Relaxed structures: 4H SiC(10-10) on R-3m KLaTe2(10-14)

3 cells of SiC(10-10) on 2 of KLaTe2(10-14), with [1-210] along [1-210]; the film is strained by +1.8% and −3.3% in the plane and +0.1% along its normal. The learned potential PET-MAD placed the film on the substrate, for up to three pairs of terminations. DFT then relaxed up to 6 Å on each side of the interface, with the rest of the substrate held and the rest of the film rigid, and the same atoms of each slab alone.

The interface (84 C, 12 K, 12 La, 84 Si and 24 Te atoms), relaxed in r2SCAN+rVV10:
216
Lattice="9.3835 0 0 0 9.7339 0 0 0 50.4" pbc="T T F"
Te 0.005 1.091 6.54
Te 4.697 1.091 6.54
K 2.351 8.154 6.688
K 7.042 8.154 6.688
Te 0 5.429 6.847
Te 4.691 5.429 6.847
La 2.349 3.167 6.921
La 7.04 3.167 6.921
Te 2.345 3.317 10.042
Te 7.037 3.317 10.042
K 0 0.673 10.063
K 4.692 0.673 10.063
La 0.001 5.57 10.07
La 4.692 5.57 10.07
Te 2.341 7.782 10.208
Te 7.033 7.782 10.208
Te 0 5.584 13.318
Te 4.692 5.584 13.318
K 2.346 2.95 13.453
K 7.038 2.95 13.453
La 2.346 7.816 13.453
La 7.038 7.816 13.453
Te 0 0.315 13.587
Te 4.692 0.315 13.587
Te 2.346 7.846 16.694
Te 7.038 7.846 16.694
La 0 0.344 16.828
La 4.692 0.344 16.828
K 0 5.211 16.828
K 4.692 5.211 16.828
Te 2.346 2.576 16.963
Te 7.038 2.576 16.963
Te 0.003 0.297 19.998
Te 4.696 0.298 20.012
K 2.365 7.333 20.105
K 7.027 7.332 20.103
La 2.331 2.623 20.226
La 7.059 2.623 20.227
Te 0.004 4.788 20.566
Te 4.696 4.757 21.082
K 0.004 8.958 23.206
Te 2.311 1.79 23.258
Te 7.087 1.8 23.264
K 4.703 9.027 23.348
La 4.694 3.522 24.381
Te 2.255 6.004 24.606
Te 7.147 6.001 24.613
La 0.014 3.377 24.843
C 0.024 0.806 26.248
C 3.171 0.72 26.381
C 6.264 0.717 26.387
Si 3.132 8.733 26.45
Si 6.303 8.73 26.446
Si 0.026 8.831 26.558
C 4.717 7.969 27.043
Si 1.603 1.426 27.058
Si 4.717 1.422 27.073
Si 7.83 1.425 27.061
C 1.558 3.247 27.091
C 7.876 3.246 27.093
C 4.717 3.283 27.072
Si 1.619 6.202 27.105
Si 7.813 6.2 27.106
C 7.866 8.049 27.156
C 1.569 8.051 27.158
Si 4.718 6.162 27.283
Si 3.129 3.767 27.93
Si 6.304 3.767 27.93
C 0.025 5.638 27.931
Si 0.026 3.766 27.994
C 3.137 5.635 28.027
C 6.297 5.635 28.03
C 1.583 0.815 28.909
C 4.717 0.816 28.911
C 7.852 0.814 28.911
Si 4.717 8.705 28.919
Si 1.589 8.715 28.96
Si 7.846 8.714 28.959
Si 0.026 1.394 29.793
Si 3.146 1.389 29.789
Si 6.287 1.389 29.789
C 0.025 3.239 29.808
C 3.153 3.232 29.773
C 6.281 3.232 29.773
Si 0.025 6.237 29.761
Si 3.15 6.231 29.81
Si 6.284 6.231 29.812
C 0.026 8.086 29.797
C 3.16 8.084 29.783
C 6.275 8.084 29.783
Si 1.594 3.801 30.663
Si 4.717 3.799 30.653
Si 7.84 3.801 30.663
C 1.582 5.662 30.656
C 4.716 5.662 30.67
C 7.852 5.662 30.656
C 0.024 0.804 31.581
C 3.152 0.804 31.581
C 6.28 0.804 31.581
Si 0.025 8.682 31.574
Si 3.153 8.682 31.574
Si 6.281 8.682 31.574
Si 1.589 6.243 32.449
Si 4.717 6.243 32.449
Si 7.845 6.243 32.449
Si 1.588 1.377 32.462
Si 4.716 1.377 32.462
Si 7.844 1.377 32.462
C 1.59 3.229 32.456
C 4.718 3.229 32.456
C 7.846 3.229 32.456
C 1.59 8.095 32.455
C 4.718 8.095 32.455
C 7.846 8.095 32.455
Si 0.026 3.815 33.337
Si 3.154 3.815 33.337
Si 6.282 3.815 33.337
C 0.026 5.671 33.33
C 3.154 5.671 33.33
C 6.282 5.671 33.33
C 1.588 0.804 34.246
C 4.716 0.804 34.246
C 7.844 0.804 34.246
Si 1.589 8.682 34.24
Si 4.717 8.682 34.24
Si 7.845 8.682 34.24
Si 0.024 1.377 35.127
Si 3.152 1.377 35.127
Si 6.28 1.377 35.127
C 0.026 3.229 35.121
C 3.154 3.229 35.121
C 6.282 3.229 35.121
Si 0.025 6.243 35.114
Si 3.153 6.243 35.114
Si 6.281 6.243 35.114
C 0.027 8.095 35.121
C 3.154 8.095 35.121
C 6.282 8.095 35.121
Si 1.59 3.815 36.003
Si 4.718 3.815 36.003
Si 7.846 3.815 36.003
C 1.59 5.671 35.995
C 4.718 5.671 35.995
C 7.845 5.671 35.995
C 0.024 0.804 36.912
C 3.152 0.804 36.912
C 6.28 0.804 36.912
Si 0.025 8.682 36.905
Si 3.153 8.682 36.905
Si 6.281 8.682 36.905
Si 1.588 1.377 37.793
Si 4.716 1.377 37.793
Si 7.844 1.377 37.793
C 1.59 3.229 37.787
C 4.718 3.229 37.787
C 7.846 3.229 37.787
Si 1.589 6.243 37.78
Si 4.717 6.243 37.78
Si 7.845 6.243 37.78
C 1.59 8.095 37.786
C 4.718 8.095 37.786
C 7.846 8.095 37.786
Si 0.026 3.815 38.668
Si 3.154 3.815 38.668
Si 6.282 3.815 38.668
C 0.026 5.671 38.661
C 3.154 5.671 38.661
C 6.282 5.671 38.661
C 1.589 0.796 39.563
C 4.716 0.796 39.563
C 7.844 0.796 39.563
Si 1.59 8.654 39.572
Si 4.718 8.654 39.572
Si 7.845 8.654 39.572
Si 0.024 1.369 40.406
Si 3.152 1.369 40.406
Si 6.28 1.369 40.406
C 0.026 8.087 40.42
C 3.154 8.087 40.42
C 6.282 8.087 40.42
C 0.026 3.217 40.486
C 3.154 3.217 40.486
C 6.282 3.217 40.486
Si 0.025 6.236 40.476
Si 3.153 6.236 40.476
Si 6.281 6.236 40.476
Si 1.59 3.849 41.338
Si 4.718 3.849 41.338
Si 7.846 3.849 41.338
C 1.59 5.676 41.363
C 4.717 5.676 41.363
C 7.845 5.676 41.363
C 0.024 0.767 42.164
C 3.152 0.767 42.164
C 6.28 0.767 42.164
Si 0.024 8.625 42.255
Si 3.152 8.625 42.255
Si 6.279 8.625 42.255
Si 1.588 1.206 42.998
Si 4.715 1.206 42.998
Si 7.843 1.206 42.998
C 1.588 8.163 43.055
C 4.715 8.163 43.055
C 7.843 8.163 43.055
C 1.589 3.049 43.29
C 4.717 3.049 43.29
C 7.845 3.049 43.29
Si 1.589 6.367 43.304
Si 4.716 6.367 43.304
Si 7.844 6.367 43.304
Si 0.025 3.895 43.818
Si 3.153 3.895 43.818
Si 6.281 3.895 43.818
C 0.026 5.608 43.891
C 3.154 5.608 43.891
C 6.281 5.608 43.891

The strained slab of 4H SiC(10-10) alone (84 C and 84 Si atoms), relaxed in r2SCAN+rVV10:
168
Lattice="9.3835 0 0 0 9.7339 0 0 0 30.72" pbc="T T F"
C 0.028 0.704 6.575
C 3.156 0.704 6.575
C 6.283 0.704 6.575
Si 0.028 8.72 6.634
Si 3.156 8.72 6.634
Si 6.284 8.72 6.634
Si 1.592 1.446 7.203
Si 4.72 1.446 7.203
Si 7.847 1.446 7.203
C 1.592 7.877 7.185
C 4.719 7.877 7.185
C 7.848 7.877 7.185
C 1.592 3.284 7.414
C 4.72 3.284 7.414
C 7.848 3.284 7.414
Si 1.592 6.03 7.484
Si 4.72 6.03 7.483
Si 7.848 6.03 7.484
Si 0.028 3.747 8.237
Si 3.156 3.747 8.237
Si 6.284 3.747 8.237
C 0.028 5.599 8.313
C 3.156 5.599 8.313
C 6.284 5.599 8.313
C 1.592 0.779 9.098
C 4.72 0.778 9.098
C 7.848 0.778 9.098
Si 1.593 8.666 9.116
Si 4.72 8.666 9.116
Si 7.848 8.666 9.116
Si 0.028 1.338 10.006
Si 3.156 1.337 10.005
Si 6.284 1.337 10.005
C 0.029 8.057 9.994
C 3.156 8.056 9.994
C 6.284 8.056 9.994
C 0.029 3.185 10.051
C 3.157 3.185 10.051
C 6.284 3.185 10.051
Si 0.029 6.211 10.071
Si 3.156 6.211 10.071
Si 6.284 6.211 10.071
Si 1.593 3.759 10.91
Si 4.721 3.759 10.91
Si 7.848 3.759 10.91
C 1.592 5.628 10.918
C 4.72 5.628 10.918
C 7.848 5.628 10.918
C 0.028 0.77 11.819
C 3.155 0.77 11.819
C 6.283 0.77 11.819
Si 0.029 8.648 11.812
Si 3.157 8.648 11.812
Si 6.284 8.648 11.812
Si 1.591 1.343 12.7
Si 4.719 1.343 12.7
Si 7.847 1.343 12.7
C 1.594 3.195 12.694
C 4.721 3.195 12.694
C 7.849 3.195 12.694
Si 1.592 6.209 12.687
Si 4.72 6.209 12.687
Si 7.848 6.209 12.687
C 1.594 8.061 12.693
C 4.722 8.061 12.693
C 7.849 8.061 12.693
Si 0.029 3.781 13.575
Si 3.157 3.781 13.575
Si 6.285 3.781 13.575
C 0.029 5.637 13.568
C 3.157 5.637 13.568
C 6.285 5.637 13.568
C 1.592 0.77 14.485
C 4.719 0.77 14.485
C 7.847 0.77 14.485
Si 1.593 8.648 14.478
Si 4.721 8.648 14.478
Si 7.848 8.648 14.478
Si 0.027 1.343 15.366
Si 3.155 1.343 15.366
Si 6.283 1.343 15.366
C 0.03 3.195 15.36
C 3.158 3.195 15.36
C 6.285 3.195 15.36
Si 0.028 6.209 15.353
Si 3.156 6.209 15.353
Si 6.284 6.209 15.353
C 0.03 8.061 15.359
C 3.158 8.061 15.359
C 6.285 8.061 15.359
Si 1.593 3.781 16.241
Si 4.721 3.781 16.241
Si 7.849 3.781 16.241
C 1.593 5.637 16.233
C 4.721 5.637 16.233
C 7.849 5.637 16.233
Si 0.029 8.648 17.144
Si 3.157 8.648 17.144
Si 6.284 8.648 17.144
C 0.028 0.77 17.15
C 3.155 0.77 17.15
C 6.283 0.77 17.15
Si 1.591 1.343 18.031
Si 4.719 1.343 18.031
Si 7.847 1.343 18.031
C 1.594 3.195 18.025
C 4.721 3.195 18.025
C 7.849 3.195 18.025
Si 1.592 6.209 18.018
Si 4.72 6.209 18.018
Si 7.848 6.209 18.018
C 1.594 8.061 18.025
C 4.722 8.061 18.025
C 7.849 8.061 18.025
Si 0.029 3.781 18.907
Si 3.157 3.781 18.907
Si 6.285 3.781 18.907
C 0.029 5.637 18.899
C 3.157 5.637 18.899
C 6.285 5.637 18.899
C 1.592 0.762 19.802
C 4.72 0.762 19.802
C 7.848 0.762 19.802
Si 1.593 8.62 19.81
Si 4.721 8.62 19.81
Si 7.849 8.62 19.81
Si 0.028 1.334 20.644
Si 3.155 1.334 20.644
Si 6.283 1.334 20.644
C 0.029 3.183 20.724
C 3.157 3.183 20.724
C 6.285 3.183 20.724
Si 0.028 6.202 20.715
Si 3.156 6.202 20.715
Si 6.284 6.202 20.715
C 0.03 8.053 20.658
C 3.157 8.053 20.658
C 6.285 8.053 20.658
Si 1.593 3.815 21.576
Si 4.721 3.815 21.576
Si 7.849 3.815 21.576
C 1.593 5.642 21.602
C 4.721 5.642 21.602
C 7.848 5.642 21.602
C 0.028 0.733 22.402
C 3.155 0.733 22.402
C 6.283 0.733 22.402
Si 0.027 8.591 22.493
Si 3.155 8.591 22.493
Si 6.283 8.591 22.493
Si 1.591 1.171 23.236
Si 4.719 1.171 23.236
Si 7.846 1.171 23.236
C 1.591 8.129 23.293
C 4.719 8.129 23.293
C 7.847 8.129 23.293
C 1.593 3.014 23.528
C 4.721 3.014 23.528
C 7.848 3.014 23.528
Si 1.592 6.333 23.542
Si 4.72 6.333 23.542
Si 7.848 6.333 23.542
Si 0.029 3.861 24.056
Si 3.156 3.861 24.056
Si 6.284 3.861 24.056
C 0.029 5.574 24.129
C 3.157 5.574 24.129
C 6.285 5.574 24.129
